Relaxed structures: Fm-3m LiF(100) on I4/mmm Cs2HgO2(001)

5 cells of LiF(100) on 2 of Cs2HgO2(001), with [031] along [1-10]; the film is strained by −1.7% and −1.7% in the plane and +1.4% along its normal. The learned potential PET-MAD placed the film on the substrate, for up to three pairs of terminations. DFT then relaxed up to 6 Å on each side of the interface, with the rest of the substrate held and the rest of the film rigid, and the same atoms of each slab alone.

The interface (12 Cs, 45 F, 6 Hg, 45 Li and 12 O atoms), relaxed in r2SCAN+rVV10:
120
Lattice="4.3577 4.3577 0 -4.3577 4.3577 0 0 0 51.84" pbc="T T F"
Cs -2.174 2.185 6.572
Cs 2.184 2.185 6.572
O 0.009 0.009 7.131
O 0.009 4.367 7.131
Hg 0.004 0.004 9.095
Hg 0.004 4.362 9.095
O 0 0 11.063
O 0 4.358 11.063
Cs -2.179 2.179 11.477
Cs 2.179 2.179 11.477
Cs 0 0 13.973
Cs 0 4.358 13.973
O -2.179 2.179 14.386
O 2.179 2.179 14.386
Hg -2.179 2.179 16.37
Hg 2.179 2.179 16.37
O -2.179 2.179 18.353
O 2.179 2.179 18.353
Cs 0 0 18.767
Cs 0 4.358 18.767
Cs -2.179 2.179 21.262
Cs 2.179 2.179 21.262
O -0.001 0.002 21.736
O -0.002 4.362 21.651
Hg 0.002 4.353 23.616
Hg 0.004 8.706 23.702
O 0.007 4.345 25.576
O 0.009 8.697 25.67
Cs -2.177 6.524 26.025
Cs 2.184 6.52 26.037
Li -4.324 4.326 28.874
F -0.848 1.717 29.025
F 2.643 3.441 29.025
F -2.573 5.208 29.024
F 0.918 6.933 29.024
Li 0.882 2.592 29.147
Li -1.697 3.478 29.145
F 0.036 4.325 29.118
Li 1.769 5.172 29.145
Li -0.813 6.056 29.14
Li -0.831 1.692 31.078
F 0.909 2.578 31.093
F -1.711 3.45 31.092
Li 2.667 3.458 31.077
F -4.322 4.325 31.083
Li 0.035 4.325 31.107
Li -2.596 5.19 31.077
F 1.781 5.199 31.093
F -0.839 6.07 31.092
Li 0.9 6.956 31.076
F -0.835 1.71 33.106
Li 0.909 2.579 33.111
Li -1.71 3.45 33.112
F 2.649 3.453 33.106
Li -4.323 4.324 33.108
F 0.035 4.324 33.106
F -2.579 5.195 33.106
Li 1.78 5.197 33.111
Li -0.839 6.069 33.111
F 0.906 6.938 33.106
Li -0.836 1.709 35.124
F 0.907 2.581 35.124
F -1.708 3.452 35.124
Li 2.65 3.452 35.124
F -4.322 4.324 35.124
Li 0.035 4.324 35.124
Li -2.579 5.195 35.124
F 1.779 5.195 35.124
F -0.836 6.067 35.124
Li 0.907 6.938 35.124
F -0.836 1.709 37.136
Li 0.907 2.581 37.136
Li -1.708 3.452 37.136
F 2.65 3.452 37.136
Li -4.322 4.324 37.136
F 0.035 4.324 37.136
F -2.579 5.195 37.136
Li 1.779 5.195 37.136
Li -0.836 6.067 37.136
F 0.907 6.938 37.136
Li -0.836 1.709 39.148
F 0.907 2.581 39.148
F -1.708 3.452 39.148
Li 2.65 3.452 39.148
F -4.322 4.324 39.148
Li 0.035 4.324 39.148
Li -2.579 5.195 39.148
F 1.779 5.195 39.148
F -0.836 6.067 39.148
Li 0.907 6.938 39.148
F -0.836 1.709 41.159
Li 0.907 2.581 41.159
Li -1.708 3.452 41.159
F 2.65 3.452 41.159
Li -4.322 4.324 41.159
F 0.035 4.324 41.159
F -2.579 5.195 41.159
Li 1.779 5.195 41.159
Li -0.836 6.067 41.159
F 0.907 6.938 41.159
Li -0.833 1.71 43.183
F 0.91 2.581 43.175
F -1.705 3.452 43.175
Li 2.654 3.453 43.183
F -4.319 4.324 43.175
Li 0.039 4.325 43.183
Li -2.576 5.196 43.183
F 1.781 5.195 43.175
F -0.833 6.067 43.175
Li 0.91 6.939 43.183
Li 0.909 2.58 45.141
Li -1.705 3.451 45.141
Li -4.32 4.323 45.141
Li 1.781 5.194 45.141
Li -0.834 6.066 45.141
F -0.832 1.71 45.223
F 2.654 3.453 45.223
F 0.04 4.324 45.223
F -2.575 5.196 45.223
F 0.911 6.939 45.223

The strained slab of Fm-3m LiF(100) alone (45 F and 45 Li atoms), relaxed in r2SCAN+rVV10:
90
Lattice="4.3577 4.3577 0 -4.3577 4.3577 0 0 0 30.24" pbc="T T F"
F -0.833 1.705 7.047
F 2.653 3.448 7.047
F 0.039 4.32 7.047
F -2.576 5.191 7.048
F 0.91 6.934 7.047
Li 0.909 2.577 7.107
Li -1.705 3.447 7.107
Li -4.319 4.319 7.106
Li 1.782 5.191 7.107
Li -0.833 6.062 7.106
Li -0.834 1.704 9.072
F 0.91 2.577 9.083
F -1.705 3.449 9.083
Li 2.653 3.448 9.07
F -4.319 4.32 9.082
Li 0.037 4.32 9.07
Li -2.578 5.191 9.07
F 1.782 5.192 9.083
F -0.833 6.063 9.083
Li 0.909 6.936 9.073
F -0.834 1.706 11.096
Li 0.908 2.577 11.095
Li -1.706 3.449 11.096
F 2.652 3.449 11.096
F 0.038 4.321 11.096
F -2.577 5.192 11.096
Li 1.779 5.192 11.096
Li -0.835 6.063 11.096
F 0.909 6.935 11.096
Li 0.037 8.678 11.098
Li -0.835 1.706 13.11
F 0.908 2.578 13.11
F -1.707 3.449 13.11
Li 2.651 3.449 13.11
F -4.321 4.321 13.11
Li 0.036 4.321 13.11
Li -2.578 5.192 13.11
F 1.779 5.192 13.11
F -0.835 6.064 13.11
Li 0.908 6.936 13.11
F -0.835 1.706 15.122
Li 0.908 2.578 15.122
Li -1.707 3.449 15.122
F 2.651 3.449 15.122
Li -4.321 4.321 15.122
F 0.036 4.321 15.122
F -2.578 5.192 15.122
Li 1.779 5.192 15.122
Li -0.835 6.064 15.122
F 0.908 6.936 15.122
Li -0.835 1.706 17.134
F 0.908 2.578 17.134
F -1.707 3.449 17.134
Li 2.651 3.449 17.134
F -4.321 4.321 17.134
Li 0.036 4.321 17.134
Li -2.578 5.192 17.134
F 1.779 5.192 17.134
F -0.835 6.064 17.134
Li 0.908 6.936 17.134
F -0.835 1.706 19.145
Li 0.908 2.578 19.145
Li -1.707 3.449 19.145
F 2.651 3.449 19.145
Li -4.321 4.321 19.145
F 0.036 4.321 19.145
F -2.578 5.192 19.145
Li 1.779 5.192 19.145
Li -0.835 6.064 19.145
F 0.908 6.936 19.145
Li -0.832 1.707 21.169
F 0.911 2.578 21.161
F -1.704 3.45 21.161
Li 2.655 3.45 21.169
F -4.319 4.321 21.161
Li 0.04 4.322 21.169
Li -2.575 5.194 21.169
F 1.782 5.193 21.161
F -0.832 6.064 21.161
Li 0.911 6.937 21.169
Li 0.91 2.577 23.127
Li -1.704 3.449 23.127
Li -4.319 4.32 23.127
Li 1.782 5.192 23.127
Li -0.833 6.063 23.127
F -0.831 1.707 23.209
F 2.655 3.45 23.209
F 0.041 4.322 23.209
F -2.574 5.193 23.209
F 0.912 6.936 23.209
